Relaxed crystal structures

Ni4Al3 (R-3), relaxed in r2SCAN:
{"group": "R-3", "cell": {"a": 10.648, "c": 4.926}, "sites": [["Al", "18f", 0.046, 0.2327, 0.1764], ["Ni", "3a", 0, 0, 0], ["Ni", "3b", 0, 0, 0.5], ["Ni", "18f", 0.0481, 0.2421, 0.6704]]}

Ni3Be4 (R-3), relaxed in r2SCAN:
{"group": "R-3", "cell": {"a": 9.664, "c": 4.473}, "sites": [["Ni", "18f", 0.0487, 0.2362, 0.1693], ["Be", "3a", 0, 0, 0], ["Be", "3b", 0, 0, 0.5], ["Be", "18f", 0.0484, 0.2405, 0.6683]]}

Ni3Be4 (R-3), relaxed in PBEsol:
{"group": "R-3", "cell": {"a": 9.646, "c": 4.462}, "sites": [["Ni", "18f", 0.0487, 0.2357, 0.1707], ["Be", "3a", 0, 0, 0], ["Be", "3b", 0, 0, 0.5], ["Be", "18f", 0.0486, 0.2412, 0.6692]]}

Rh4Al3 (R-3), relaxed in r2SCAN:
{"group": "R-3", "cell": {"a": 11.174, "c": 5.199}, "sites": [["Al", "18f", 0.0468, 0.2335, 0.1765], ["Rh", "3a", 0, 0, 0], ["Rh", "3b", 0, 0, 0.5], ["Rh", "18f", 0.048, 0.2427, 0.6711]]}

Rh3PdAl3 (R-3), relaxed in r2SCAN:
{"group": "R-3", "cell": {"a": 11.235, "c": 5.2}, "sites": [["Al", "18f", 0.0473, 0.2366, 0.177], ["Pd", "3a", 0, 0, 0], ["Pd", "3b", 0, 0, 0.5], ["Rh", "18f", 0.0499, 0.2448, 0.6711]]}

Rh3Be4 (I4/mmm), relaxed in r2SCAN:
{"group": "I4/mmm", "cell": {"a": 2.777, "c": 18.589}, "sites": [["Rh", "2a", 0, 0, 0], ["Rh", "4e", 0, 0, 0.1508], ["Be", "4e", 0, 0, 0.4254], ["Be", "4e", 0, 0, 0.2815]]}

Rh3Be4 (R-3m), relaxed in r2SCAN:
{"group": "R-3m", "cell": {"a": 3.765, "c": 17.821}, "sites": [["Rh", "3a", 0, 0, 0], ["Rh", "6c", 0, 0, 0.4291], ["Be", "6c", 0, 0, 0.1499], ["Be", "6c", 0, 0, 0.2891]]}
